Relaxed crystal structures

ZnCoF5 (C2/c), relaxed in r2SCAN+U:
{"group": "C2/c", "cell": {"a": 8.427, "b": 6.111, "c": 7.347, "beta": 116.24}, "sites": [["Zn", "4e", 0, 0.4691, 0.25], ["Co", "4a", 0, 0, 0], ["F", "4e", 0, 0.1224, 0.25], ["F", "8f", 0.0302, 0.3056, 0.9587], ["F", "8f", 0.2399, 0.045, 0.6353]]}

Na3CoF6 (P21/c), no spin, relaxed in r2SCAN+U:
{"group": "P2_1/n", "cell": {"a": 5.365, "b": 5.618, "c": 7.723, "beta": 90.22}, "sites": [["Co", "2a", 0, 0, 0], ["Na", "2d", 0, 0, 0.5], ["Na", "4e", 0.5194, 0.9373, 0.2468], ["F", "4e", 0.1132, 0.0484, 0.2231], ["F", "4e", 0.7208, 0.1766, 0.0512], ["F", "4e", 0.1659, 0.273, 0.9324]]}

ZnCoF5 (C2/c), no spin, relaxed in r2SCAN+U:
{"group": "C2/c", "cell": {"a": 8.2, "b": 6.038, "c": 7.067, "beta": 115.14}, "sites": [["Zn", "4e", 0, 0.4692, 0.25], ["Co", "4a", 0, 0, 0], ["F", "4e", 0, 0.092, 0.25], ["F", "8f", 0.0282, 0.2976, 0.9708], ["F", "8f", 0.2424, 0.0471, 0.6322]]}

Na5Co2F12 (P-1), relaxed in r2SCAN+U:
{"group": "P-1", "cell": {"a": 5.365, "b": 5.666, "c": 7.887, "alpha": 88.38, "beta": 93.46, "gamma": 90.68}, "sites": [["Co", "1a", 0, 0, 0], ["Co", "1h", 0.5, 0.5, 0.5], ["Na", "1e", 0.5, 0.5, 0], ["Na", "2i", 0.5583, 0.9389, 0.2594], ["Na", "2i", 0.9794, 0.415, 0.2702], ["F", "2i", 0.1683, 0.0666, 0.2057], ["F", "2i", 0.7293, 0.1935, 0.0726], ["F", "2i", 0.1678, 0.2759, 0.8994], ["F", "2i", 0.3924, 0.5547, 0.282], ["F", "2i", 0.7769, 0.6651, 0.4623], ["F", "2i", 0.3452, 0.7606, 0.5547]]}

K3CoF6 (Fm-3m), relaxed in PBE+U:
{"group": "Fm-3m", "cell": {"a": 8.729}, "sites": [["K", "8c", 0.25, 0.25, 0.25], ["K", "4b", 0.5, 0.5, 0.5], ["Co", "4a", 0, 0, 0], ["F", "24e", 0.2139, 0, 0]]}

K3CoF6 (P21/c), relaxed in r2SCAN+U:
{"group": "P2_1/c", "cell": {"a": 6.054, "b": 6.258, "c": 10.437, "beta": 124.85}, "sites": [["K", "2a", 0, 0, 0], ["K", "4e", 0.2669, 0.0524, 0.7506], ["Co", "2d", 0.5, 0, 0.5], ["F", "4e", 0.1981, 0.0333, 0.29], ["F", "4e", 0.2805, 0.6716, 0.0384], ["F", "4e", 0.3897, 0.2437, 0.0568]]}

K3CoF6 (Cmmm), relaxed in r2SCAN+U:
{"group": "Cmmm", "cell": {"a": 8.661, "b": 8.941, "c": 8.551}, "sites": [["Co", "2a", 0, 0, 0], ["Co", "2c", 0.5, 0, 0.5], ["K", "2b", 0.5, 0, 0], ["K", "2d", 0, 0, 0.5], ["K", "8m", 0.25, 0.25, 0.2722], ["F", "4i", 0, 0.2187, 0], ["F", "8o", 0.158, 0, 0.1566], ["F", "4h", 0.2781, 0, 0.5], ["F", "4j", 0, 0.2792, 0.5], ["F", "4l", 0, 0.5, 0.2846]]}
